Relaxed surfaces of Pt3Ti2Mg2 (I4/mmm)

Miller indices refer to the conventional cell with roughly a = 3.2 Å, c = 22.1 Å. A slab's termination, or an adsorbate's site, needn't be the most stable one. Unless it was free, the lattice is the bulk crystal's, which may come from another functional.

A (001) slab (4 Mg, 6 Pt and 4 Ti atoms), relaxed in PBEsol:
14
Lattice="3.2866 0 0 0 3.2866 0 0 0 33.7305" pbc="T T F"
Mg 0 0 7.336
Pt 1.643 1.643 8.833
Ti 0 0 10.203
Pt 1.643 1.643 11.659
Ti 0 0 13.081
Pt 1.643 1.643 14.473
Mg 0 0 15.951
Mg 1.643 1.643 17.779
Pt 0 0 19.257
Ti 1.643 1.643 20.65
Pt 0 0 22.072
Ti 1.643 1.643 23.528
Pt 0 0 24.898
Mg 1.643 1.643 26.394
